Relaxed crystal structures

FePt (P4/mmm), relaxed in r2SCAN:
{"group": "P4/mmm", "cell": {"a": 2.732, "c": 3.726}, "sites": [["Fe", "1a", 0, 0, 0], ["Pt", "1d", 0.5, 0.5, 0.5]]}

Fe7Pt (Im-3m), relaxed in r2SCAN:
{"group": "Im-3m", "cell": {"a": 5.827}, "sites": [["Pt", "2a", 0, 0, 0], ["Fe", "6b", 0, 0.5, 0.5], ["Fe", "8c", 0.25, 0.25, 0.25]]}

Fe7Pt (Im-3m), relaxed in PBE:
{"group": "Im-3m", "cell": {"a": 5.838}, "sites": [["Pt", "2a", 0, 0, 0], ["Fe", "6b", 0, 0.5, 0.5], ["Fe", "8c", 0.25, 0.25, 0.25]]}

Fe8Pt (R-3), relaxed in r2SCAN:
{"group": "R-3", "cell": {"a": 7.097, "c": 7.547}, "sites": [["Pt", "3a", 0, 0, 0], ["Fe", "6c", 0, 0, 0.3382], ["Fe", "18f", 0.3401, -0.0004, 0.8868]]}

Fe3Pt (Fm-3m), relaxed in r2SCAN:
{"group": "Fm-3m", "cell": {"a": 5.923}, "sites": [["Pt", "4a", 0, 0, 0], ["Fe", "4b", 0.5, 0.5, 0.5], ["Fe", "8c", 0.25, 0.25, 0.25]]}

Fe3Pt (Fm-3m), relaxed in PBE:
{"group": "Fm-3m", "cell": {"a": 5.94}, "sites": [["Pt", "4a", 0, 0, 0], ["Fe", "4b", 0.5, 0.5, 0.5], ["Fe", "8c", 0.25, 0.25, 0.25]]}

Fe3Pt (P4/mmm), relaxed in r2SCAN:
{"group": "P4/mmm", "cell": {"a": 3.958, "c": 3.339}, "sites": [["Pt", "1a", 0, 0, 0], ["Fe", "1c", 0.5, 0.5, 0], ["Fe", "2e", 0, 0.5, 0.5]]}

Fe3Pt (Pm-3n), relaxed in r2SCAN:
{"group": "Pm-3n", "cell": {"a": 4.724}, "sites": [["Pt", "2a", 0, 0, 0], ["Fe", "6c", 0.25, 0, 0.5]]}

Fe13Pt3 (Pm-3m), relaxed in r2SCAN:
{"group": "Pm-3m", "cell": {"a": 5.874}, "sites": [["Pt", "3c", 0, 0.5, 0.5], ["Fe", "1a", 0, 0, 0], ["Fe", "1b", 0.5, 0.5, 0.5], ["Fe", "3d", 0.5, 0, 0], ["Fe", "8g", 0.2449, 0.2449, 0.2449]]}

Fe4Pt (R-3m), relaxed in r2SCAN:
{"group": "R-3m", "cell": {"a": 4.143, "c": 12.861}, "sites": [["Pt", "3a", 0, 0, 0], ["Fe", "6c", 0, 0, 0.2011], ["Fe", "6c", 0, 0, 0.4053]]}

Fe4Pt (R-3m), relaxed in PBE:
{"group": "R-3m", "cell": {"a": 4.16, "c": 12.82}, "sites": [["Pt", "3a", 0, 0, 0], ["Fe", "6c", 0, 0, 0.2026], ["Fe", "6c", 0, 0, 0.4058]]}
